Relaxed crystal structures

Ti2Co (I4/mcm), relaxed in PBEsol:
{"group": "I4/mcm", "cell": {"a": 5.807, "c": 5.104}, "sites": [["Co", "4a", 0, 0, 0.25], ["Ti", "8h", 0.1724, 0.6724, 0]]}

Sc2Co (P6222), relaxed in PBEsol:
{"group": "P6_222", "cell": {"a": 5.322, "c": 13.022}, "sites": [["Co", "3b", 0, 0, 0.5], ["Co", "3d", 0.5, 0, 0.5], ["Sc", "6f", 0.5, 0, 0.1173], ["Sc", "6i", 0.1644, 0.3288, 0]]}
